Relaxed point defects in Ba2PI (R-3m)

Each is one defect in a periodic cell, named by the atoms that it adds and removes. Nearby atoms may have rearranged, and its site needn't be the most stable one. Unless it was free, the lattice is the bulk crystal's, which may come from another functional.

I in place of one P atom (Ba24I13P11, charge +1, atomic moments summing to 0.3 μB), relaxed in r2SCAN:
48
Lattice="9.5148 0 0 4.7574 8.24 0 0 0 24.9858" pbc="T T T"
I 0.003 0.001 -0.002
Ba 9.514 5.495 1.688
Ba 2.581 1.487 1.788
Ba 6.932 1.482 1.79
Ba 4.752 5.246 1.794
I 9.517 2.738 4.112
I 7.116 6.88 4.1
I 11.935 6.889 4.093
I 4.76 2.747 4.269
Ba 0.013 0.01 6.673
Ba 7.168 4.14 6.698
Ba 11.884 4.139 6.701
Ba 9.526 8.223 6.705
P 2.38 1.374 8.315
P 7.138 1.375 8.314
P 4.76 5.495 8.314
P 9.517 5.494 8.346
Ba 4.749 2.738 9.998
Ba 9.506 2.731 10.01
Ba 7.121 6.862 10.01
Ba 11.892 6.863 10.01
I 0.001 0 12.502
I 4.758 0 12.499
I 2.379 4.121 12.501
I 7.137 4.121 12.501
Ba 2.382 1.38 14.964
Ba 7.155 1.381 14.966
Ba 4.77 5.51 14.966
Ba 9.527 5.503 14.977
P 4.757 2.746 16.633
P 9.516 2.748 16.666
P 7.138 6.868 16.665
P 11.896 6.869 16.663
Ba 4.751 0.018 18.281
Ba 2.392 4.105 18.282
Ba 7.108 4.103 18.284
Ba 14.264 8.232 18.31
I 9.519 5.498 20.709
I 2.349 1.358 20.889
I 7.166 1.362 20.877
I 4.763 5.503 20.866
Ba 9.532 2.996 23.185
Ba 7.351 6.766 23.189
Ba 11.702 6.757 23.189
Ba 4.771 2.749 23.291
P 4.764 0.002 24.982
P 2.385 4.122 24.981
P 7.142 4.124 24.981
